Relaxed crystal structures

Cs2CeF6 (P-3m1), relaxed in r2SCAN:
{"group": "P-3m1", "cell": {"a": 6.613, "c": 4.935}, "sites": [["Cs", "2d", "1/3", "2/3", 0.2955], ["Ce", "1a", 0, 0, 0], ["F", "6i", 0.1605, 0.8395, 0.7681]]}

CsHfF5 (P4/mmm), relaxed in r2SCAN:
{"group": "P4/mmm", "cell": {"a": 6.047, "c": 4.145}, "sites": [["Cs", "1d", 0.5, 0.5, 0.5], ["Hf", "1a", 0, 0, 0], ["F", "1b", 0, 0, 0.5], ["F", "4j", 0.2309, 0.2309, 0]]}

CsLu2F7 (Cmmm), relaxed in r2SCAN:
{"group": "Cmmm", "cell": {"a": 6.868, "b": 11.385, "c": 4.311}, "sites": [["Cs", "2c", 0.5, 0, 0.5], ["Lu", "4i", 0, 0.1914, 0], ["F", "2a", 0, 0, 0], ["F", "4j", 0, 0.199, 0.5], ["F", "8p", 0.3111, 0.1492, 0]]}

CsNaHfF6 (F-43m), relaxed in r2SCAN:
{"group": "F-43m", "cell": {"a": 8.753}, "sites": [["Cs", "4c", 0.25, 0.25, 0.25], ["Na", "4b", 0.5, 0.5, 0.5], ["Hf", "4a", 0, 0, 0], ["F", "24f", 0.2295, 0, 0]]}

CsCaLuF6 (F-43m), relaxed in r2SCAN:
{"group": "F-43m", "cell": {"a": 8.828}, "sites": [["Cs", "4c", 0.25, 0.25, 0.25], ["Ca", "4b", 0.5, 0.5, 0.5], ["Lu", "4a", 0, 0, 0], ["F", "24f", 0.2428, 0, 0]]}

CsRbHfF6 (F-43m), relaxed in r2SCAN:
{"group": "F-43m", "cell": {"a": 9.041}, "sites": [["Cs", "4c", 0.25, 0.25, 0.25], ["Rb", "4d", 0.75, 0.75, 0.75], ["Hf", "4a", 0, 0, 0], ["F", "24f", 0.221, 0, 0]]}

Cs2HfF6 (Fm-3m), relaxed in r2SCAN:
{"group": "Fm-3m", "cell": {"a": 9.223}, "sites": [["Cs", "8c", 0.25, 0.25, 0.25], ["Hf", "4a", 0, 0, 0], ["F", "24e", 0.2168, 0, 0]]}

CsNaPbF6 (F-43m), relaxed in r2SCAN:
{"group": "F-43m", "cell": {"a": 8.84}, "sites": [["Cs", "4c", 0.25, 0.25, 0.25], ["Na", "4b", 0.5, 0.5, 0.5], ["Pb", "4a", 0, 0, 0], ["F", "24f", 0.2353, 0, 0]]}

CsLiHfF6 (P312), relaxed in r2SCAN:
{"group": "P312", "cell": {"a": 5.433, "c": 6.522}, "sites": [["Cs", "1b", 0, 0, 0.5], ["Li", "1c", "1/3", "2/3", 0], ["Hf", "1e", "2/3", "1/3", 0], ["F", "6l", 0.3942, 0.0062, 0.1746]]}

CsWF7 (R3), relaxed in r2SCAN:
{"group": "R3", "cell": {"a": 7.569, "c": 9.127}, "sites": [["Cs", "3a", 0, 0, 0.538], ["W", "3a", 0, 0, -0.0102], ["F", "3a", 0, 0, 0.1963], ["F", "9b", 0.0407, 0.2586, 0.0385], ["F", "9b", 0.9685, 0.7978, 0.8502]]}
